Relaxed crystal structures

WO3 (P21/c), relaxed in r2SCAN:
{"group": "P2_1/c", "cell": {"a": 7.341, "b": 7.554, "c": 10.603, "beta": 133.12}, "sites": [["W", "4e", 0.0331, 0.0301, 0.2807], ["W", "4e", 0.4688, 0.5255, 0.7168], ["O", "4e", 0.0229, 0.2406, 0.7353], ["O", "4e", 0.2134, 0.0106, 0.9951], ["O", "4e", 0.2238, 0.0355, 0.5055], ["O", "4e", 0.2787, 0.5339, 0.2787], ["O", "4e", 0.2801, 0.5336, 0.7807], ["O", "4e", 0.5026, 0.7405, 0.2206]]}

Y2WO6 (P321), relaxed in r2SCAN:
{"group": "P321", "cell": {"a": 8.974, "c": 5.162}, "sites": [["W", "1a", 0, 0, 0], ["W", "2d", "1/3", "2/3", 0.4935], ["Y", "3e", 0.3855, 0, 0], ["Y", "3f", 0.7247, 0, 0.5], ["O", "6g", 0.1321, 0.9366, 0.7817], ["O", "6g", 0.4043, 0.5381, 0.7081], ["O", "6g", 0.2294, 0.4653, 0.2773]]}

SnWO4 (Pnna), relaxed in LDA:
{"group": "Pnna", "cell": {"a": 5.517, "b": 11.607, "c": 4.923}, "sites": [["Sn", "4c", 0.25, 0, 0.223], ["W", "4d", 0.6479, 0.25, 0.25], ["O", "8e", 0.3642, 0.2983, 1.0028], ["O", "8e", 0.5926, 0.1039, 0.0968]]}

WO3 (Imm2), relaxed in r2SCAN:
{"group": "Imm2", "cell": {"a": 7.402, "b": 5.437, "c": 5.414}, "sites": [["W", "4c", 0.2444, 0, 0.043], ["O", "2a", 0, 0, 0.9348], ["O", "2b", 0, 0.5, 0.5473], ["O", "8e", 0.2205, 0.2493, 0.2518]]}

WO3 (Amm2), relaxed in LDA:
{"group": "Amm2", "cell": {"a": 3.74, "b": 5.383, "c": 5.398}, "sites": [["W", "2a", 0, 0, 0], ["O", "2b", 0.5, 0, 0.0436], ["O", "4d", 0, 0.251, 0.7837]]}
